Relaxed structures from a DFT study of a free-standing (001) film of 4 cation layers cut from polar orthorhombic (Pca21) ZrO2; polar axis c, with 2 × (O replaced by 2 F) on each face per 27 Å² cell, faces named by its polarization as cut

They can include metastable forms, forms that only their symmetry keeps from distorting, and reference structures, such as a clean host or a free molecule. Many lattices were held, and may come from another functional. Learned potentials proposed many of the starting structures, and made any amorphous part.

A film (8 F, 12 O and 8 Zr atoms), relaxed in r2SCAN+rVV10:
28
Lattice="5.0622 0 0 0 5.2732 0 0 0 24.5" pbc="T T F"
F 2.281 0.754 7.021
F 2.781 3.391 7.021
F 4.869 0.262 7.555
F 0.193 2.899 7.554
Zr 3.593 1.835 8.253
Zr 1.47 4.471 8.253
O 2.758 0.253 9.404
O 2.304 2.889 9.403
O 4.769 1.707 9.953
O 0.295 4.344 9.954
Zr 3.99 0.069 11.076
Zr 1.072 2.706 11.076
O 2.517 1.466 12.029
O 2.546 4.102 12.029
O 0.014 1.279 12.471
O 5.048 3.915 12.471
Zr 1.459 0.038 13.424
Zr 3.603 2.675 13.424
O 2.825 1.037 14.547
O 2.236 3.674 14.546
O 4.835 2.492 15.096
O 0.227 5.129 15.097
Zr 4.001 0.911 16.247
Zr 1.061 3.548 16.247
F 2.724 2.483 16.945
F 2.338 5.119 16.945
F 0.25 1.991 17.479
F 4.811 4.628 17.479
